Relaxed structures from a DFT study of Hf(OiPr)4 adsorbed on amorphous Si3N4 with 4.3 NH2 and 4.3 NH per nm²

They can include metastable forms and reference structures, such as a clean host or a free molecule. Learned potentials proposed many of the starting structures, and made any amorphous part.

A slab (C12H84HfN92O4Si62), relaxed in r2SCAN+rVV10 with the first 78 atoms held:
255
Lattice="14.8504 0 0 -0.2059 15.6823 0 0 0 33" pbc="T T F"
H 13.02 4.703 5
H 5.492 12.544 5
H 11.577 2.737 5.169
H 2.224 5.796 5.18
H 4.048 10.578 5.169
H 9.546 13.637 5.18
H 4.895 0.087 5.398
H 6.408 2.757 5.417
H 12.217 7.928 5.398
H 13.73 10.598 5.417
H 0.223 4.558 5.589
H 7.545 12.399 5.589
H 4.157 3.87 5.727
H 11.479 11.711 5.727
H 0.017 7.137 5.786
H 7.34 14.978 5.786
Si 12.192 3.86 5.898
Si 4.664 11.701 5.898
H 9.923 7.277 6.009
H 2.395 15.118 6.009
H 13.265 0.943 6.179
H 5.737 8.784 6.179
N 12.342 7.451 6.282
N 4.814 15.292 6.282
H 1.965 1.413 6.474
N 8.97 2.868 6.483
N 0.587 4.529 6.536
Si 2.178 5.07 6.478
H 9.287 9.254 6.474
N 1.441 10.709 6.483
N 7.909 12.37 6.536
Si 9.501 12.911 6.478
N 3.631 4.099 6.553
H 8.647 6.42 6.608
H 5.314 6.986 6.606
N 10.953 11.94 6.553
H 1.118 14.262 6.608
H 12.636 14.827 6.606
Si 7.124 2.7 6.714
N 10.98 4.927 6.706
Si 14.446 10.541 6.714
N 3.452 12.768 6.706
N 5.484 6.014 6.828
N 12.807 13.855 6.828
Si 10.975 6.671 6.867
Si 13.918 7.426 6.882
Si 3.447 14.512 6.867
Si 6.389 15.267 6.882
N 8.33 5.551 7.019
N 0.802 13.392 7.019
N 13.073 3.293 7.276
N 5.545 11.134 7.276
N 2.119 1.667 7.433
Si 9.514 4.366 7.401
N 9.441 9.508 7.433
Si 1.986 12.207 7.401
N 6.909 1.189 7.522
Si 13.011 1.568 7.501
N 14.232 9.03 7.522
Si 5.483 9.409 7.501
Si 4.238 5.205 7.707
Si 11.56 13.046 7.707
Si 14.318 4.451 7.774
Si 6.811 5.541 7.783
N 2.79 6.118 7.84
Si 6.79 12.292 7.774
Si 14.133 13.382 7.783
N 10.112 13.959 7.84
Si 9.845 1.893 7.914
N 6.641 3.792 7.904
Si 2.317 9.735 7.914
N 13.963 11.633 7.904
N 11.346 1.037 7.985
N 3.818 8.878 7.985
N 14.023 6.166 8.137
N 6.495 14.007 8.137
N 10.729 7.092 8.543
N 3.201 14.934 8.543
Si 3.138 1.025 8.628
N 14.386 1.167 8.562
Si 0.961 2.192 8.616
Si 10.459 8.866 8.635
N 6.857 9.007 8.558
Si 8.28 10.033 8.612
N 9.864 3.391 8.789
Si 2.901 7.546 8.839
N 2.332 11.232 8.788
Si 10.222 15.388 8.835
N 9.026 0.709 8.888
N 1.499 8.551 8.891
N 4.621 1.683 9.001
Si 5.543 3.094 9.039
N 0.45 3.792 8.996
N 11.929 9.544 9.04
Si 12.872 10.939 9.039
N 7.768 11.629 8.996
Si 7.38 1.082 9.216
Si 14.703 8.926 9.218
N 4.678 4.533 9.343
N 6.419 6.385 9.316
N 11.999 12.373 9.344
N 13.739 14.223 9.317
N 2.145 1.861 9.809
Si 13.8 6.343 9.82
N 9.457 9.698 9.807
Si 6.27 14.182 9.825
Si 14.511 0.027 9.897
Si 6.983 7.873 9.896
N 6.792 2.482 10.092
Si 11.03 6.263 10.104
N 14.108 10.322 10.093
Si 3.491 14.095 10.1
N 13.676 7.948 10.238
N 6.354 0.111 10.253
N 12.512 5.323 10.272
N 4.978 13.162 10.266
Si 10.187 3.417 10.451
Si 5.721 5.366 10.509
N 3.517 7.367 10.46
Si 2.648 11.252 10.453
Si 13.045 13.201 10.515
N 10.831 15.221 10.456
Si 4.923 1.008 10.615
Si 0.708 4.343 10.618
N 0.398 5.979 10.594
N 8.426 7.307 10.611
Si 12.27 8.865 10.642
Si 8.025 12.181 10.619
N 7.712 13.814 10.597
N 0.891 15.14 10.622
N 11.711 2.662 10.842
N 9.958 5.096 10.761
N 4.18 10.497 10.823
N 2.422 12.931 10.761
N 3.543 15.508 11.141
N 2.31 4.325 11.238
N 11.083 7.674 11.15
Si 10.019 10.505 11.243
N 9.638 12.168 11.219
N 13.691 0.748 11.267
Si 11.939 0.944 11.275
Si 2.69 2.658 11.262
N 6.164 8.588 11.268
Si 4.411 8.787 11.273
Si 12.74 3.984 11.4
N 7.165 4.75 11.374
Si 8.518 5.781 11.42
Si 5.205 11.817 11.391
N 14.479 12.574 11.375
Si 0.981 13.609 11.428
N 9.087 2.655 11.519
Si 7.447 3.066 11.539
Si 3.106 5.918 11.544
H 0.502 6.473 11.471
N 1.557 10.493 11.526
Si 10.428 13.768 11.528
H 7.855 14.28 11.49
N 4.339 2.331 11.586
N 14.403 3.469 11.579
N 11.677 10.183 11.643
Si -0.093 10.879 11.563
N 6.871 11.305 11.582
Si 2.139 0.108 11.839
Si 9.465 7.958 11.83
N 4.757 5.659 11.896
N 12.075 13.513 11.89
Si 14.696 1.885 12.22
H 9.493 2.054 12.226
Si 7.174 9.724 12.225
H 1.979 9.85 12.188
N 1.619 1.696 12.317
N 8.955 9.546 12.316
H 4.796 2.591 12.453
H 5.088 5.184 12.724
H 11.759 10.063 12.651
H 12.38 13.052 12.739
N 9.432 14.313 12.814
N 11.357 0.902 12.92
N 2.18 6.444 12.883
N 8.993 6.64 12.875
N 3.794 8.768 12.901
N 1.468 14.472 12.882
N 6.749 2.49 13.027
N 12.314 4.577 12.964
N 14.226 10.137 13.021
N 4.76 12.396 12.951
H 11.382 4.954 13.068
H 3.816 12.739 13.062
H 6.846 1.498 13.213
H 2.094 7.41 13.152
H 9.575 15.239 13.19
H 1.521 5.822 13.32
H 11.646 0.057 13.406
H 11.765 1.68 13.431
H 3.998 7.919 13.417
H 4.202 9.538 13.423
H 13.411 10.414 13.545
H 9.162 13.628 13.507
H 9.571 6.253 13.606
H 2.056 14.085 13.606
H 12.556 3.977 13.743
H 0.115 9.876 13.656
H 5.036 11.823 13.737
N 14.048 1.844 13.829
H 7.064 2.998 13.843
H 11.21 8.192 13.828
N 6.551 9.646 13.842
H 13.705 14.293 14.109
H 13.894 0.906 14.178
H 6.397 8.698 14.164
H 14.655 2.317 14.489
H 7.181 10.099 14.497
H 7.155 13.537 14.513
O 11.553 9.986 14.734
H 13.471 8.156 14.753
C 11.365 8.58 14.845
H 0.098 12.288 14.755
O 12.379 12.956 14.889
C 13.482 13.829 15.08
H 9.249 8.737 15.211
H 12.505 6.849 15.435
C 12.621 7.934 15.398
H 6.643 12.081 15.361
O 9.303 12.248 15.464
C -0.156 13.027 15.516
C 7.05 13.082 15.5
Hf 11.155 11.666 15.641
H 9.131 14.931 15.562
C 10.131 8.3 15.684
H 0.704 13.683 15.665
H 9.961 7.227 15.796
H 12.228 15.459 15.765
H 6.326 13.667 16.072
C 13.105 14.896 16.094
C 8.38 13.017 16.227
H 13.93 15.595 16.251
H 12.828 8.304 16.406
H 14.48 12.511 16.458
C 8.959 14.398 16.5
H 10.259 8.725 16.685
H 9.912 14.32 17.03
H 12.87 14.428 17.054
H 8.277 14.991 17.114
H 8.232 12.506 17.19
O 11.467 11.498 17.511
H 13.565 10.164 18.463
H 12.105 9.173 18.618
C 11.778 11.292 18.87
H 13.418 12.687 18.913
C 12.629 10.043 19.014
H 11.843 13.409 19.29
H 10.83 11.143 19.404
C 12.468 12.525 19.427
H 12.866 9.855 20.063
H 12.669 12.405 20.493

A slab (H56N92Si62), relaxed in r2SCAN+rVV10 with the first 78 atoms held:
210
Lattice="14.8504 0 0 -0.2059 15.6823 0 0 0 26" pbc="T T F"
H 13.02 4.703 5
H 5.492 12.544 5
H 11.577 2.737 5.169
H 2.224 5.796 5.18
H 4.048 10.578 5.169
H 9.546 13.637 5.18
H 4.895 0.087 5.398
H 6.408 2.757 5.417
H 12.217 7.928 5.398
H 13.73 10.598 5.417
H 0.223 4.558 5.589
H 7.545 12.399 5.589
H 4.157 3.87 5.727
H 11.479 11.711 5.727
H 0.017 7.137 5.786
H 7.34 14.978 5.786
Si 12.192 3.86 5.898
Si 4.664 11.701 5.898
H 9.923 7.277 6.009
H 2.395 15.118 6.009
H 13.265 0.943 6.179
H 5.737 8.784 6.179
N 12.342 7.451 6.282
N 4.814 15.292 6.282
H 1.965 1.413 6.474
N 8.97 2.868 6.483
N 0.587 4.529 6.536
Si 2.178 5.07 6.478
H 9.287 9.254 6.474
N 1.441 10.709 6.483
N 7.909 12.37 6.536
Si 9.501 12.911 6.478
N 3.631 4.099 6.553
H 8.647 6.42 6.608
H 5.314 6.986 6.606
N 10.953 11.94 6.553
H 1.118 14.262 6.608
H 12.636 14.827 6.606
Si 7.124 2.7 6.714
N 10.98 4.927 6.706
Si 14.446 10.541 6.714
N 3.452 12.768 6.706
N 5.484 6.014 6.828
N 12.807 13.855 6.828
Si 10.975 6.671 6.867
Si 13.918 7.426 6.882
Si 3.447 14.512 6.867
Si 6.389 15.267 6.882
N 8.33 5.551 7.019
N 0.802 13.392 7.019
N 13.073 3.293 7.276
N 5.545 11.134 7.276
N 2.119 1.667 7.433
Si 9.514 4.366 7.401
N 9.441 9.508 7.433
Si 1.986 12.207 7.401
N 6.909 1.189 7.522
Si 13.011 1.568 7.501
N 14.232 9.03 7.522
Si 5.483 9.409 7.501
Si 4.238 5.205 7.707
Si 11.56 13.046 7.707
Si 14.318 4.451 7.774
Si 6.811 5.541 7.783
N 2.79 6.118 7.84
Si 6.79 12.292 7.774
Si 14.133 13.382 7.783
N 10.112 13.959 7.84
Si 9.845 1.893 7.914
N 6.641 3.792 7.904
Si 2.317 9.735 7.914
N 13.963 11.633 7.904
N 11.346 1.037 7.985
N 3.818 8.878 7.985
N 14.023 6.166 8.137
N 6.495 14.007 8.137
N 10.729 7.092 8.543
N 3.201 14.934 8.543
Si 3.14 1.018 8.627
N 14.398 1.106 8.573
Si 0.946 2.161 8.621
Si 10.458 8.862 8.635
N 6.84 8.969 8.566
Si 8.244 10 8.595
N 9.876 3.387 8.781
Si 2.888 7.546 8.834
N 2.338 11.238 8.788
Si 10.302 15.386 8.788
N 9.077 0.689 8.944
N 1.485 8.56 8.879
N 4.633 1.665 8.989
Si 5.553 3.075 9.031
N 0.438 3.769 8.995
N 7.783 11.611 9.012
N 11.878 9.654 9.11
Si 12.859 11.069 9.108
Si 7.415 1.05 9.207
Si 14.697 8.989 9.226
N 4.68 4.513 9.338
N 6.437 6.348 9.326
N 11.841 12.432 9.277
N 13.802 14.114 9.401
N 2.138 1.826 9.814
Si 13.823 6.375 9.824
N 9.346 9.523 9.809
Si 6.332 14.146 9.847
Si 7.008 7.824 9.921
Si 14.399 15.624 9.949
N 6.805 2.439 10.072
Si 11.05 6.284 10.123
Si 3.515 14.074 10.115
N 13.676 7.995 10.236
N 14.041 10.401 10.203
N 11.337 15.231 10.157
N 6.409 0.077 10.257
N 12.541 5.371 10.312
N 5.022 13.137 10.271
Si 12.322 13.761 10.29
Si 10.244 3.401 10.437
N 3.512 7.351 10.444
Si 2.676 11.209 10.449
Si 5.731 5.321 10.512
Si 4.973 0.997 10.595
Si 0.722 4.35 10.603
N 0.426 5.995 10.568
N 7.785 13.753 10.636
N 10.001 5.077 10.74
N 8.412 7.195 10.691
Si 12.292 8.95 10.66
Si 8.08 12.118 10.671
N 11.788 2.673 10.806
N 4.213 10.462 10.809
N 2.484 12.879 10.837
N 0.945 15.051 10.766
N 3.601 15.505 11.129
Si 12.07 0.946 11.164
Si 2.717 2.66 11.241
N 2.334 4.326 11.195
N 11.082 7.723 11.192
N 13.804 0.761 11.28
N 6.15 8.518 11.278
Si 4.404 8.75 11.257
Si 9.797 10.178 11.292
Si 12.779 3.998 11.415
N 7.157 4.663 11.379
Si 8.53 5.65 11.43
N 1.603 10.284 11.407
Si 5.233 11.78 11.389
N 9.603 11.843 11.38
H 7.999 14.317 11.445
N 4.376 2.34 11.55
N 9.137 2.664 11.517
Si 7.475 2.986 11.527
Si 3.118 5.907 11.524
H 0.584 6.464 11.456
N 14.445 3.493 11.604
N 6.891 11.219 11.587
Si 0.009 10.773 11.693
Si 1.142 13.569 11.688
N 11.517 10.211 11.794
Si 2.226 0.131 11.89
N 4.769 5.652 11.892
Si 9.442 7.769 11.944
N 12.245 13.245 11.876
H 9.528 1.917 12.091
H 2.065 9.738 12.13
N -0.017 12.418 12.11
Si 14.756 1.902 12.242
Si 11.1 12.144 12.223
N 1.679 1.726 12.335
Si 7.095 9.634 12.265
H 13.874 12.81 12.252
N 8.848 9.31 12.427
H 4.786 2.534 12.457
N 11.189 0.665 12.626
H 5.089 5.165 12.718
H 11.667 9.84 12.732
N 2.142 6.441 12.827
N 9.033 6.424 12.933
N 3.796 8.729 12.89
N 4.813 12.369 12.95
H 10.998 15.367 12.893
N 6.796 2.335 12.99
N 12.316 4.559 12.978
H 11.383 4.941 13.045
H 14.387 8.841 12.968
N 14.16 9.828 12.968
N 1.702 14.553 13.017
H 6.855 1.328 13.096
H 3.917 12.822 13.055
H 2.195 7.372 13.208
H 11.488 1.234 13.409
H 1.643 5.772 13.39
H 4.063 7.896 13.403
H 4.182 9.517 13.4
H 9.617 6.003 13.638
H 12.48 3.897 13.726
H 5.034 11.786 13.744
N 14.024 1.809 13.806
H 7.176 2.755 13.829
H 2.271 14.261 13.795
N 6.427 9.649 13.863
H 14.266 10.198 13.902
N 10.795 12.031 13.89
H 13.876 0.856 14.117
H 6.327 8.73 14.277
H 10.038 11.504 14.291
H 14.517 2.308 14.536
H 6.973 10.216 14.5
H 11.428 12.418 14.568

The free adsorbate (C12H28HfO4), relaxed in r2SCAN+rVV10:
45
C12H28HfO4
Hf -0.145 0.013 -0.121
C -1.011 -3.433 1.757
C -0.971 -2.033 2.347
C 0.107 -1.891 3.41
O -0.754 -1.095 1.323
H -1.218 -4.177 2.53
H -0.049 -3.669 1.297
H -1.786 -3.503 0.993
H -1.947 -1.81 2.801
H 1.085 -2.121 2.98
H -0.075 -2.573 4.242
H 0.13 -0.87 3.794
C 3.409 -0.705 -1.717
C 2.176 -1.584 -1.848
C 2.383 -2.955 -1.226
O 1.077 -0.953 -1.243
H 3.23 0.274 -2.164
H 4.269 -1.161 -2.209
H 3.649 -0.56 -0.66
H 1.942 -1.711 -2.915
H 1.477 -3.555 -1.317
H 2.622 -2.849 -0.165
H 3.203 -3.486 -1.714
C 2.568 2.992 0.068
C 1.235 2.854 0.786
C 0.211 3.861 0.287
O 0.741 1.551 0.615
H 2.428 2.848 -1.006
H 3.273 2.241 0.426
H 2.999 3.982 0.232
H 1.394 3.012 1.862
H 0.039 3.716 -0.782
H -0.738 3.73 0.808
H 0.558 4.884 0.447
C -3.34 2.259 -1.251
C -2.95 0.838 -1.625
C -3.902 -0.189 -1.034
O -1.64 0.58 -1.188
H -2.63 2.972 -1.669
H -3.34 2.37 -0.164
H -4.337 2.5 -1.624
H -2.96 0.745 -2.72
H -3.595 -1.198 -1.313
H -4.922 -0.026 -1.387
H -3.895 -0.117 0.057
